Relaxed structures: Fm-3m Co2MnSi(110) on Pnma YScO3(100)

2 cells of Co2MnSi(110) on 1 of YScO3(100), with [001] along [001]; the film is strained by +0.1% and −2.8% in the plane and +1.5% along its normal. The learned potential PET-MAD placed the film on the substrate, for up to three pairs of terminations. DFT then relaxed up to 6 Å on each side of the interface, with the rest of the substrate held and the rest of the film rigid, and the same atoms of each slab alone.

The strained slab of Fm-3m Co2MnSi(110) alone (24 Co, 12 Mn and 12 Si atoms), relaxed in r2SCAN+rVV10:
48
Lattice="5.4169 0 0 0 7.8883 0 0 0 23.04" pbc="T T F"
Mn 1.81 3.935 6.467
Mn 1.81 7.88 6.467
Co 0.391 1.963 6.566
Co 3.23 1.963 6.566
Si 4.519 3.935 6.633
Co 0.391 5.907 6.566
Co 3.23 5.907 6.566
Si 4.519 7.88 6.633
Si 1.81 1.963 8.505
Co 0.474 3.935 8.549
Co 3.146 3.936 8.549
Si 1.81 5.907 8.505
Co 0.474 7.88 8.549
Co 3.146 7.88 8.549
Mn 4.519 1.963 8.557
Mn 4.519 5.907 8.557
Co 0.457 1.963 10.533
Co 3.164 1.963 10.533
Mn 1.81 3.935 10.537
Si 4.519 3.935 10.524
Co 0.457 5.907 10.533
Co 3.164 5.907 10.533
Mn 1.81 7.88 10.537
Si 4.519 7.88 10.524
Si 1.81 1.963 12.52
Mn 4.519 1.963 12.52
Co 0.456 3.935 12.52
Co 3.164 3.935 12.52
Si 1.81 5.907 12.52
Mn 4.519 5.907 12.52
Co 0.456 7.88 12.52
Co 3.164 7.88 12.52
Co 0.456 1.963 14.52
Co 3.164 1.963 14.52
Mn 1.81 3.935 14.52
Si 4.519 3.935 14.52
Co 0.456 5.907 14.52
Co 3.164 5.907 14.52
Mn 1.81 7.88 14.52
Si 4.519 7.88 14.52
Si 1.81 1.963 16.519
Mn 4.519 1.963 16.519
Co 0.456 3.935 16.519
Co 3.164 3.935 16.519
Si 1.81 5.907 16.519
Mn 4.519 5.907 16.519
Co 0.456 7.88 16.519
Co 3.164 7.88 16.519
